Relaxed structures from a DFT study of P on N's site at the inversion domain boundary of the type IDB* on (10-10) in GaN (P63mc)

They can include metastable forms and reference structures, such as a clean host or a free molecule. Learned potentials proposed many of the starting structures, and made any amorphous part.

A guest at one site (Ga144N143P), relaxed in r2SCAN:
288
Lattice="9.551 0 0 0 10.3685 0 0 0 33.1744" pbc="T T T"
N 6.367 8.357 0.841
Ga 0.002 10.31 0.849
Ga 3.181 10.31 0.849
Ga 6.367 10.309 0.822
N 0.002 3.172 0.862
N 3.181 3.172 0.862
N 6.367 3.175 0.856
Ga 0 5.125 0.86
Ga 3.183 5.125 0.86
Ga 6.367 5.125 0.853
N 0 8.356 0.853
N 3.183 8.356 0.853
N 4.785 0.584 1.738
N 7.949 0.584 1.738
N 1.592 0.576 1.773
Ga 1.592 2.527 1.782
Ga 4.776 2.535 1.774
Ga 7.958 2.535 1.774
N 1.592 5.761 1.778
N 4.778 5.76 1.774
N 7.956 5.76 1.774
Ga 1.592 7.716 1.768
Ga 4.78 7.712 1.758
Ga 7.954 7.712 1.758
N 1.592 3.156 3.626
N 4.777 3.168 3.616
N 7.957 3.168 3.616
Ga 1.592 5.109 3.615
Ga 4.782 5.118 3.615
Ga 7.952 5.118 3.615
N 1.591 8.354 3.608
N 4.784 8.354 3.591
N 7.95 8.354 3.591
Ga 1.591 10.308 3.616
Ga 4.801 10.308 3.56
Ga 7.933 10.308 3.56
N 3.225 0.58 4.471
N 6.367 0.575 4.522
N 9.509 0.58 4.471
Ga 3.187 2.535 4.549
Ga 6.367 2.528 4.531
Ga 9.547 2.535 4.549
N 3.186 5.751 4.518
N 6.367 5.762 4.543
N 9.549 5.751 4.518
Ga 3.193 7.687 4.486
Ga 6.367 7.712 4.519
Ga 9.541 7.687 4.486
N 3.236 8.294 6.322
N 9.499 8.294 6.322
Ga 3.399 10.223 6.257
Ga 9.335 10.223 6.257
N 3.199 3.242 6.377
N 6.367 3.184 6.372
N 9.535 3.242 6.377
Ga 6.367 5.122 6.394
Ga 3.195 5.177 6.386
Ga 9.539 5.177 6.386
N 6.367 8.373 6.359
Ga 6.367 10.319 6.382
Ga 1.592 7.799 7.248
P 1.592 0.457 7.318
N 4.826 0.593 7.283
N 7.908 0.593 7.283
Ga 4.771 2.576 7.271
Ga 7.963 2.576 7.271
Ga 1.592 2.72 7.319
N 1.592 5.79 7.275
N 4.791 5.755 7.296
N 7.943 5.755 7.296
Ga 4.799 7.719 7.266
Ga 7.936 7.719 7.266
Ga 4.77 0.669 9.24
Ga 7.965 0.669 9.241
N 4.769 2.65 9.222
N 7.966 2.65 9.222
Ga 1.592 5.868 9.228
Ga 4.78 5.858 9.242
Ga 7.955 5.858 9.242
N 1.592 7.845 9.21
N 4.774 7.845 9.214
N 7.96 7.844 9.214
N 1.592 2.727 9.298
Ga 1.592 0.752 9.501
N 6.367 0.048 10.133
Ga 3.206 3.312 10.143
Ga 6.367 3.274 10.104
Ga 9.529 3.312 10.143
N 6.367 5.223 10.131
N 3.188 5.251 10.132
N 9.546 5.251 10.132
Ga 0.002 8.476 10.106
Ga 3.181 8.476 10.106
Ga 6.367 8.473 10.102
N 3.223 0.053 10.221
N 9.512 0.053 10.221
Ga 3.211 0.706 12.039
Ga 6.367 0.697 11.977
Ga 9.523 0.706 12.039
N 6.367 2.649 11.961
N 3.192 2.656 11.985
N 9.543 2.656 11.985
Ga 0 5.893 11.975
Ga 3.184 5.893 11.975
Ga 6.367 5.884 11.969
N 0 7.839 11.961
N 3.184 7.839 11.961
N 6.367 7.834 11.954
N 1.592 0.062 12.907
N 4.797 0.052 12.92
N 7.938 0.052 12.92
Ga 1.592 3.292 12.89
Ga 4.784 3.291 12.892
Ga 7.951 3.291 12.892
N 1.592 5.245 12.883
N 4.777 5.244 12.885
N 7.958 5.244 12.885
Ga 1.592 8.475 12.88
Ga 4.779 8.469 12.88
Ga 7.956 8.469 12.88
Ga 1.592 0.696 14.742
Ga 4.785 0.695 14.747
Ga 7.95 0.695 14.747
N 1.592 2.649 14.728
N 4.779 2.648 14.73
N 7.956 2.648 14.73
Ga 1.592 5.88 14.723
Ga 4.776 5.879 14.724
Ga 7.959 5.879 14.724
N 1.592 7.833 14.72
N 4.777 7.83 14.721
N 7.958 7.83 14.721
N 3.186 0.053 15.649
N 9.549 0.053 15.649
Ga -0.001 3.286 15.642
Ga 3.185 3.286 15.642
Ga 6.368 3.287 15.649
N 0 5.238 15.638
N 3.184 5.238 15.638
N 6.367 5.239 15.641
Ga -0.001 8.469 15.638
Ga 3.184 8.469 15.638
Ga 6.368 8.467 15.641
N 6.367 0.05 15.664
Ga 0 0.689 17.485
Ga 3.184 0.689 17.485
Ga 6.368 0.689 17.493
N 0 2.642 17.479
N 3.184 2.642 17.479
N 6.368 2.642 17.483
Ga 0 5.874 17.476
Ga 3.184 5.874 17.476
Ga 6.368 5.873 17.478
N 0 7.826 17.475
N 3.184 7.826 17.475
N 6.368 7.825 17.478
N 1.592 0.048 18.396
N 4.774 0.047 18.4
N 7.961 0.047 18.4
Ga 1.592 3.281 18.393
Ga 4.775 3.281 18.395
Ga 7.96 3.281 18.395
N 1.592 5.233 18.391
N 4.775 5.233 18.392
N 7.96 5.233 18.392
Ga 1.592 8.464 18.391
Ga 4.775 8.464 18.392
Ga 7.96 8.464 18.392
Ga 1.592 0.682 20.234
Ga 4.775 0.682 20.236
Ga 7.96 0.682 20.236
N 1.592 2.636 20.229
N 4.775 2.636 20.231
N 7.96 2.636 20.231
Ga 1.592 5.867 20.23
Ga 4.775 5.867 20.231
Ga 7.96 5.867 20.231
N 1.592 7.82 20.227
N 4.776 7.82 20.228
N 7.96 7.82 20.228
N 0.001 0.043 21.147
N 3.183 0.043 21.147
N 6.368 0.043 21.147
Ga 0.001 3.279 21.138
Ga 3.183 3.279 21.138
Ga 6.368 3.279 21.138
N 0 5.228 21.144
N 3.184 5.227 21.144
N 6.368 5.227 21.144
Ga 0 8.462 21.136
Ga 3.184 8.462 21.137
Ga 6.368 8.462 21.137
Ga 0 0.678 22.992
Ga 3.184 0.678 22.992
Ga 6.368 0.678 22.992
N 0 2.622 22.976
N 3.184 2.622 22.976
N 6.368 2.622 22.976
Ga 0 5.862 22.99
Ga 3.184 5.862 22.99
Ga 6.368 5.862 22.991
N 0 7.805 22.974
N 3.184 7.805 22.974
N 6.368 7.806 22.974
N 1.592 0.047 23.868
N 4.776 0.047 23.868
N 7.959 0.047 23.868
Ga 1.592 3.251 23.859
Ga 4.776 3.251 23.86
Ga 7.959 3.251 23.86
N 1.592 5.232 23.868
N 4.776 5.232 23.868
N 7.959 5.232 23.868
Ga 1.592 8.434 23.858
Ga 4.776 8.435 23.858
Ga 7.959 8.435 23.858
N 1.592 3.18 25.803
N 4.776 3.18 25.804
N 7.959 3.18 25.804
Ga 1.592 5.16 25.812
Ga 4.776 5.16 25.812
Ga 7.959 5.16 25.812
N 1.592 8.363 25.801
N 4.775 8.363 25.802
N 7.959 8.363 25.802
Ga 1.592 10.344 25.811
Ga 4.776 10.344 25.811
Ga 7.959 10.344 25.811
N 0 0.605 26.694
N 3.183 0.605 26.694
N 6.367 0.605 26.695
Ga 0 2.549 26.681
Ga 3.183 2.549 26.681
Ga 6.367 2.549 26.681
N 0 5.789 26.696
N 3.184 5.789 26.696
N 6.367 5.789 26.697
Ga 0 7.733 26.679
Ga 3.183 7.733 26.679
Ga 6.367 7.733 26.679
N 0 3.183 28.527
N 3.183 3.183 28.527
N 6.367 3.183 28.528
Ga 0 5.132 28.534
Ga 3.183 5.132 28.534
Ga 6.367 5.132 28.535
N 0.001 8.367 28.524
N 3.183 8.367 28.524
N 6.367 8.368 28.525
Ga 0.001 10.317 28.53
Ga 3.183 10.317 28.53
Ga 6.367 10.317 28.531
N 1.592 0.591 29.439
N 4.774 0.591 29.437
N 7.961 0.591 29.437
Ga 1.592 2.544 29.441
Ga 4.775 2.544 29.44
Ga 7.96 2.544 29.44
N 1.592 5.774 29.444
N 4.775 5.774 29.443
N 7.96 5.774 29.443
Ga 1.592 7.728 29.438
Ga 4.774 7.728 29.436
Ga 7.96 7.728 29.436
N 1.592 3.178 31.281
N 4.773 3.178 31.28
N 7.961 3.178 31.28
Ga 1.592 5.13 31.281
Ga 4.774 5.13 31.279
Ga 7.96 5.13 31.279
N 1.592 8.362 31.276
N 4.773 8.362 31.274
N 7.961 8.362 31.274
Ga 1.592 10.315 31.274
Ga 4.772 10.315 31.27
Ga 7.962 10.315 31.27
N 0.001 0.584 32.189
N 3.182 0.584 32.189
N 6.367 0.587 32.172
Ga 0.001 2.537 32.197
Ga 3.182 2.537 32.197
Ga 6.367 2.539 32.192
N 0 5.768 32.197
N 3.183 5.768 32.197
N 6.367 5.768 32.192
Ga 0 7.721 32.19
Ga 3.183 7.721 32.19
Ga 6.367 7.719 32.182

A guest at one site (Ga144N143P), relaxed in r2SCAN:
288
Lattice="9.551 0 0 0 10.3685 0 0 0 33.1744" pbc="T T T"
N 0 3.198 0.839
N 3.202 3.202 0.829
N 6.349 3.202 0.829
Ga 0 5.152 0.853
Ga 3.188 5.154 0.854
Ga 6.363 5.154 0.854
N 0 8.383 0.86
N 3.187 8.381 0.854
N 6.364 8.381 0.854
Ga 0 10.335 0.856
Ga 3.189 10.333 0.852
Ga 6.362 10.333 0.852
Ga 1.614 2.561 1.723
Ga 7.937 2.561 1.723
N 1.597 0.608 1.765
N 4.775 0.605 1.781
N 7.953 0.608 1.765
Ga 4.775 2.56 1.773
N 1.594 5.791 1.767
N 4.775 5.79 1.781
N 7.956 5.791 1.767
Ga 1.596 7.741 1.77
Ga 4.775 7.743 1.779
Ga 7.955 7.741 1.77
N 1.622 3.203 3.545
N 7.929 3.203 3.545
N 4.775 3.196 3.615
Ga 4.775 5.148 3.622
Ga 1.586 5.163 3.613
Ga 7.965 5.163 3.613
N 1.614 8.389 3.605
N 4.775 8.384 3.619
N 7.936 8.389 3.605
Ga 1.615 10.329 3.602
Ga 4.775 10.342 3.624
Ga 7.935 10.329 3.602
Ga 0 2.48 4.314
N 0 0.55 4.499
N 3.184 0.614 4.549
N 6.367 0.614 4.549
Ga 3.179 2.565 4.533
Ga 6.371 2.565 4.533
N 3.181 5.781 4.541
N 6.369 5.781 4.541
N 0 5.879 4.487
Ga 3.188 7.732 4.534
Ga 6.363 7.732 4.534
Ga 0 7.813 4.507
Ga 0 0.013 6.399
P 0 3.243 6.391
N 3.23 3.214 6.385
N 6.321 3.214 6.385
Ga 3.177 5.163 6.399
Ga 6.374 5.163 6.399
Ga 0 5.444 6.381
N 0 8.424 6.379
N 3.206 8.398 6.369
N 6.345 8.398 6.369
Ga 3.207 10.325 6.391
Ga 6.344 10.325 6.391
N 1.627 0.519 7.333
N 7.924 0.519 7.333
N 4.775 0.603 7.298
Ga 4.775 2.583 7.292
N 4.775 5.776 7.283
N 1.631 5.89 7.281
N 7.919 5.89 7.281
Ga 4.775 7.749 7.276
Ga 1.613 7.849 7.296
Ga 7.938 7.849 7.296
Ga 1.782 2.486 7.396
Ga 7.769 2.486 7.396
Ga 4.775 0.653 9.249
N 4.775 2.635 9.246
Ga 4.775 5.831 9.23
Ga 1.595 5.863 9.223
Ga 7.956 5.863 9.223
N 1.593 7.848 9.248
N 4.775 7.812 9.228
N 7.958 7.848 9.248
Ga 1.598 0.601 9.286
Ga 7.953 0.601 9.286
N 1.631 2.579 9.315
N 7.919 2.579 9.314
Ga 0 3.247 10.103
N 0 5.201 10.1
N 3.179 5.208 10.123
N 6.371 5.208 10.123
Ga 0 8.441 10.14
Ga 3.196 8.44 10.13
Ga 6.354 8.44 10.13
N 0 0.009 10.161
N 3.203 0.01 10.156
N 6.348 0.009 10.156
Ga 3.199 3.261 10.161
Ga 6.351 3.261 10.161
Ga 0 0.679 11.99
Ga 3.19 0.671 11.989
Ga 6.361 0.671 11.989
N 0 2.627 11.967
N 3.194 2.62 11.997
N 6.356 2.62 11.997
Ga 0 5.844 11.958
Ga 3.183 5.855 11.97
Ga 6.367 5.855 11.97
N 0 7.794 11.975
N 3.186 7.802 11.973
N 6.364 7.802 11.973
N 1.592 0.027 12.89
N 4.775 0.024 12.902
N 7.958 0.027 12.89
Ga 1.59 3.258 12.887
Ga 4.775 3.261 12.912
Ga 7.961 3.258 12.887
N 1.591 5.211 12.877
N 4.775 5.214 12.883
N 7.96 5.211 12.877
Ga 1.592 8.44 12.884
Ga 4.775 8.44 12.891
Ga 7.959 8.44 12.884
Ga 1.592 0.668 14.728
Ga 4.775 0.668 14.734
Ga 7.958 0.668 14.728
N 1.59 2.621 14.726
N 4.775 2.62 14.742
N 7.96 2.621 14.726
Ga 1.59 5.853 14.717
Ga 4.775 5.854 14.723
Ga 7.96 5.853 14.717
N 1.592 7.805 14.723
N 4.775 7.805 14.728
N 7.958 7.805 14.723
N 0 0.028 15.641
N 3.182 0.028 15.644
N 6.369 0.028 15.644
Ga 0 3.261 15.64
Ga 3.18 3.261 15.645
Ga 6.37 3.261 15.645
N 0 5.213 15.635
N 3.182 5.214 15.635
N 6.369 5.214 15.635
Ga 0 8.444 15.638
Ga 3.182 8.444 15.64
Ga 6.368 8.444 15.64
Ga 0 0.669 17.476
Ga 3.183 0.67 17.479
Ga 6.368 0.67 17.479
N 0 2.622 17.477
N 3.182 2.622 17.48
N 6.369 2.622 17.48
Ga 0 5.854 17.472
Ga 3.183 5.854 17.473
Ga 6.368 5.854 17.473
N 0 7.806 17.474
N 3.183 7.806 17.476
N 6.367 7.806 17.476
N 1.591 0.031 18.392
N 4.775 0.031 18.392
N 7.96 0.031 18.392
Ga 1.591 3.263 18.391
Ga 4.775 3.263 18.39
Ga 7.96 3.263 18.391
N 1.591 5.215 18.388
N 4.775 5.215 18.388
N 7.959 5.215 18.388
Ga 1.591 8.447 18.389
Ga 4.775 8.447 18.389
Ga 7.959 8.447 18.389
Ga 1.591 0.67 20.229
Ga 4.775 0.67 20.229
Ga 7.959 0.67 20.229
N 1.591 2.624 20.228
N 4.775 2.624 20.227
N 7.959 2.624 20.228
Ga 1.591 5.855 20.226
Ga 4.775 5.854 20.226
Ga 7.959 5.855 20.226
N 1.591 7.808 20.226
N 4.775 7.808 20.226
N 7.959 7.808 20.226
N 0 0.033 21.142
N 3.183 0.033 21.142
N 6.367 0.033 21.142
Ga 0 3.269 21.135
Ga 3.183 3.269 21.134
Ga 6.367 3.269 21.134
N 0 5.218 21.14
N 3.183 5.218 21.14
N 6.367 5.218 21.14
Ga 0 8.453 21.134
Ga 3.183 8.453 21.134
Ga 6.367 8.453 21.134
Ga 0 0.673 22.987
Ga 3.183 0.673 22.987
Ga 6.367 0.673 22.987
N 0 2.617 22.973
N 3.183 2.617 22.972
N 6.367 2.617 22.972
Ga 0 5.858 22.985
Ga 3.183 5.858 22.985
Ga 6.367 5.857 22.985
N 0 7.801 22.973
N 3.183 7.801 22.973
N 6.367 7.801 22.973
N 1.592 0.044 23.864
N 4.775 0.044 23.864
N 7.959 0.044 23.864
Ga 1.591 3.248 23.855
Ga 4.775 3.248 23.855
Ga 7.959 3.248 23.855
N 1.592 5.229 23.863
N 4.775 5.229 23.862
N 7.959 5.229 23.863
Ga 1.592 8.432 23.857
Ga 4.775 8.432 23.857
Ga 7.959 8.432 23.857
N 1.591 3.183 25.798
N 4.775 3.183 25.798
N 7.96 3.183 25.798
Ga 1.591 5.164 25.807
Ga 4.775 5.164 25.807
Ga 7.959 5.164 25.807
N 1.591 8.367 25.801
N 4.775 8.367 25.801
N 7.959 8.367 25.801
Ga 1.591 10.348 25.808
Ga 4.775 10.348 25.808
Ga 7.959 10.348 25.808
N 0 0.611 26.692
N 3.183 0.611 26.691
N 6.367 0.611 26.691
Ga 0 2.555 26.676
Ga 3.183 2.554 26.674
Ga 6.368 2.554 26.674
N 0 5.795 26.691
N 3.183 5.795 26.69
N 6.367 5.795 26.69
Ga 0 7.739 26.679
Ga 3.183 7.739 26.678
Ga 6.367 7.739 26.678
N 0 3.194 28.521
N 3.182 3.195 28.517
N 6.368 3.195 28.517
Ga 0 5.144 28.531
Ga 3.183 5.144 28.529
Ga 6.368 5.144 28.529
N 0 8.378 28.525
N 3.183 8.378 28.523
N 6.368 8.378 28.523
Ga 0 10.327 28.531
Ga 3.183 10.327 28.529
Ga 6.368 10.327 28.529
N 1.592 0.604 29.439
N 4.775 0.603 29.435
N 7.959 0.604 29.439
Ga 1.592 2.557 29.432
Ga 4.775 2.557 29.426
Ga 7.959 2.557 29.432
N 1.592 5.788 29.439
N 4.775 5.789 29.436
N 7.959 5.788 29.439
Ga 1.592 7.742 29.439
Ga 4.775 7.742 29.436
Ga 7.959 7.742 29.439
N 1.593 3.197 31.269
N 4.775 3.198 31.257
N 7.957 3.197 31.269
Ga 1.592 5.149 31.277
Ga 4.775 5.15 31.272
Ga 7.958 5.149 31.277
N 1.592 8.381 31.278
N 4.775 8.38 31.274
N 7.959 8.381 31.278
Ga 1.592 10.332 31.277
Ga 4.775 10.331 31.272
Ga 7.959 10.332 31.277
N 0 0.604 32.192
N 3.186 0.604 32.189
N 6.365 0.604 32.189
Ga 0 2.558 32.179
Ga 3.191 2.558 32.175
Ga 6.36 2.558 32.175
N 0 5.79 32.19
N 3.185 5.79 32.19
N 6.365 5.79 32.19
Ga 0 7.743 32.195
Ga 3.185 7.742 32.192
Ga 6.366 7.742 32.192

A guest at one site (Ga144N143P), relaxed in r2SCAN:
288
Lattice="9.551 0 0 0 10.3685 0 0 0 33.1744" pbc="T T T"
N 3.192 8.373 0.843
N 6.36 8.373 0.843
Ga 3.208 10.326 0.805
Ga 6.344 10.326 0.805
N 0 3.179 0.865
N 3.188 3.188 0.852
N 6.364 3.188 0.852
Ga 0 5.132 0.857
Ga 3.19 5.138 0.854
Ga 6.362 5.138 0.854
N 0 8.379 0.856
Ga 0 10.332 0.857
N 1.634 0.599 1.716
N 7.918 0.599 1.716
Ga 1.598 7.72 1.746
Ga 7.954 7.721 1.746
N 4.776 0.593 1.765
Ga 4.776 2.549 1.777
Ga 1.599 2.557 1.786
Ga 7.953 2.557 1.786
N 1.594 5.782 1.758
N 4.776 5.779 1.785
N 7.958 5.782 1.758
Ga 4.776 7.731 1.774
Ga 1.773 10.246 3.508
Ga 7.779 10.246 3.509
N 4.776 3.185 3.619
N 1.628 3.273 3.601
N 7.923 3.273 3.601
Ga 4.776 5.133 3.626
Ga 1.613 5.21 3.615
Ga 7.939 5.21 3.615
N 1.631 8.31 3.595
N 7.921 8.31 3.595
N 4.776 8.374 3.614
Ga 4.776 10.329 3.613
N 3.231 0.6 4.547
N 6.321 0.6 4.547
Ga 3.178 2.553 4.533
Ga 6.374 2.553 4.533
Ga 0 2.82 4.544
Ga 3.207 7.713 4.548
Ga 6.345 7.713 4.548
Ga 0 7.773 4.541
P 0.001 0.61 4.577
N 0 5.804 4.555
N 3.203 5.778 4.565
N 6.349 5.778 4.565
N 3.179 3.181 6.386
N 6.373 3.181 6.387
N 0 3.273 6.44
Ga 3.189 5.128 6.408
Ga 6.363 5.128 6.408
Ga 0 5.203 6.435
N 0 8.314 6.438
N 3.186 8.384 6.382
N 6.366 8.384 6.382
Ga 3.181 10.33 6.404
Ga 6.37 10.33 6.404
Ga 0 10.234 6.662
N 4.776 0.579 7.295
Ga 1.584 2.567 7.292
Ga 4.776 2.556 7.275
Ga 7.968 2.567 7.292
N 1.615 5.768 7.307
N 4.776 5.769 7.292
N 7.937 5.768 7.307
Ga 1.619 7.732 7.295
Ga 7.933 7.732 7.295
Ga 4.776 7.755 7.278
N 1.628 0.576 7.375
N 7.924 0.577 7.375
Ga 4.775 0.658 9.244
N 4.775 2.64 9.226
N 1.592 2.655 9.245
N 7.958 2.655 9.245
Ga 4.775 5.845 9.239
N 1.596 7.826 9.24
N 4.775 7.827 9.226
N 7.955 7.826 9.24
Ga 1.613 0.679 9.299
Ga 7.938 0.679 9.299
Ga 1.597 5.842 9.253
Ga 7.954 5.842 9.253
N 0 0.035 10.145
Ga 0 3.278 10.123
Ga 3.19 3.274 10.117
Ga 6.361 3.274 10.117
N 0 5.221 10.134
N 3.19 5.217 10.135
N 6.361 5.217 10.135
Ga 0 8.457 10.116
Ga 3.187 8.454 10.12
Ga 6.363 8.454 10.12
N 3.2 0.029 10.159
N 6.351 0.029 10.159
Ga 0 0.684 11.985
Ga 3.191 0.684 11.99
Ga 6.359 0.684 11.99
N 0 2.634 11.968
N 3.186 2.634 11.966
N 6.365 2.634 11.966
Ga 0 5.871 11.974
Ga 3.186 5.868 11.974
Ga 6.365 5.868 11.974
N 0 7.82 11.964
N 3.186 7.816 11.966
N 6.365 7.816 11.966
N 1.593 0.04 12.888
N 4.775 0.038 12.901
N 7.957 0.04 12.888
Ga 1.593 3.271 12.88
Ga 4.775 3.271 12.884
Ga 7.958 3.271 12.88
N 1.592 5.224 12.881
N 4.775 5.224 12.886
N 7.959 5.224 12.881
Ga 1.592 8.455 12.879
Ga 4.775 8.453 12.884
Ga 7.958 8.454 12.879
Ga 1.592 0.679 14.724
Ga 4.775 0.68 14.732
Ga 7.958 0.679 14.724
N 1.592 2.632 14.719
N 4.775 2.632 14.722
N 7.958 2.632 14.719
Ga 1.592 5.863 14.719
Ga 4.775 5.863 14.722
Ga 7.959 5.863 14.719
N 1.592 7.816 14.718
N 4.775 7.815 14.722
N 7.959 7.816 14.718
N 0 0.038 15.637
N 3.182 0.038 15.64
N 6.368 0.038 15.64
Ga 0 3.27 15.634
Ga 3.183 3.271 15.636
Ga 6.367 3.271 15.636
N 0 5.223 15.633
N 3.183 5.223 15.635
N 6.368 5.223 15.635
Ga 0 8.454 15.633
Ga 3.183 8.454 15.635
Ga 6.367 8.454 15.635
Ga -0.001 0.677 17.473
Ga 3.182 0.677 17.475
Ga 6.367 0.677 17.475
N -0.001 2.63 17.47
N 3.183 2.63 17.472
N 6.367 2.63 17.472
Ga -0.001 5.862 17.47
Ga 3.183 5.862 17.471
Ga 6.367 5.862 17.471
N -0.001 7.814 17.47
N 3.183 7.814 17.471
N 6.367 7.814 17.471
N 1.591 0.037 18.388
N 4.775 0.038 18.388
N 7.959 0.037 18.388
Ga 1.591 3.27 18.385
Ga 4.775 3.27 18.386
Ga 7.959 3.27 18.385
N 1.591 5.222 18.386
N 4.775 5.222 18.386
N 7.959 5.222 18.386
Ga 1.591 8.454 18.385
Ga 4.775 8.454 18.385
Ga 7.959 8.454 18.385
Ga 1.591 0.675 20.225
Ga 4.775 0.675 20.225
Ga 7.959 0.675 20.225
N 1.591 2.629 20.222
N 4.775 2.629 20.223
N 7.959 2.629 20.222
Ga 1.591 5.859 20.224
Ga 4.775 5.859 20.224
Ga 7.959 5.859 20.224
N 1.591 7.813 20.222
N 4.775 7.813 20.222
N 7.959 7.813 20.222
N -0.001 0.037 21.137
N 3.183 0.037 21.137
N 6.367 0.037 21.137
Ga -0.001 3.272 21.13
Ga 3.183 3.272 21.13
Ga 6.367 3.272 21.13
N -0.001 5.221 21.137
N 3.183 5.221 21.137
N 6.367 5.221 21.137
Ga -0.001 8.456 21.129
Ga 3.183 8.456 21.13
Ga 6.367 8.457 21.13
Ga 0 0.675 22.982
Ga 3.183 0.675 22.982
Ga 6.367 0.675 22.982
N 0 2.619 22.969
N 3.183 2.619 22.969
N 6.367 2.619 22.969
Ga 0 5.859 22.983
Ga 3.183 5.859 22.983
Ga 6.367 5.859 22.983
N 0 7.802 22.968
N 3.183 7.803 22.968
N 6.367 7.803 22.968
N 1.591 0.045 23.858
N 4.775 0.045 23.859
N 7.959 0.045 23.858
Ga 1.591 3.249 23.853
Ga 4.775 3.249 23.853
Ga 7.959 3.249 23.853
N 1.591 5.23 23.861
N 4.775 5.23 23.861
N 7.959 5.23 23.861
Ga 1.591 8.433 23.851
Ga 4.775 8.433 23.852
Ga 7.959 8.433 23.851
N 1.591 3.183 25.797
N 4.775 3.182 25.798
N 7.96 3.183 25.797
Ga 1.591 5.163 25.805
Ga 4.775 5.163 25.806
Ga 7.96 5.163 25.805
N 1.591 8.366 25.795
N 4.775 8.366 25.796
N 7.96 8.366 25.795
Ga 1.591 10.347 25.801
Ga 4.775 10.348 25.802
Ga 7.96 10.347 25.801
N 0 0.609 26.686
N 3.182 0.61 26.683
N 6.369 0.61 26.683
Ga 0 2.553 26.676
Ga 3.183 2.553 26.674
Ga 6.368 2.553 26.674
N 0 5.793 26.691
N 3.183 5.793 26.689
N 6.368 5.793 26.689
Ga 0 7.737 26.674
Ga 3.183 7.737 26.672
Ga 6.368 7.737 26.672
N 0 3.191 28.522
N 3.182 3.191 28.52
N 6.369 3.191 28.52
Ga 0 5.14 28.53
Ga 3.182 5.139 28.528
Ga 6.369 5.139 28.528
N 0 8.374 28.52
N 3.182 8.375 28.518
N 6.369 8.375 28.518
Ga 0 10.324 28.524
Ga 3.18 10.324 28.519
Ga 6.371 10.324 28.519
N 1.591 0.599 29.432
N 4.776 0.601 29.415
N 7.961 0.599 29.432
Ga 1.591 2.553 29.437
Ga 4.776 2.554 29.431
Ga 7.96 2.553 29.437
N 1.592 5.783 29.439
N 4.776 5.783 29.434
N 7.959 5.783 29.439
Ga 1.591 7.737 29.434
Ga 4.776 7.735 29.427
Ga 7.96 7.737 29.434
Ga 4.776 10.325 31.242
N 1.59 3.189 31.277
N 4.776 3.192 31.269
N 7.961 3.189 31.277
Ga 1.592 5.142 31.277
Ga 4.776 5.142 31.271
Ga 7.96 5.142 31.277
N 1.592 8.373 31.273
N 4.776 8.373 31.263
N 7.959 8.373 31.273
Ga 1.59 10.327 31.268
Ga 7.962 10.327 31.268
N 0 0.596 32.188
N 3.194 0.601 32.157
N 6.358 0.601 32.157
Ga 0 2.547 32.197
Ga 3.186 2.553 32.188
Ga 6.366 2.553 32.188
N 0 5.781 32.195
N 3.186 5.779 32.191
N 6.365 5.78 32.191
Ga 0 7.736 32.19
Ga 3.188 7.731 32.182
Ga 6.364 7.731 32.182
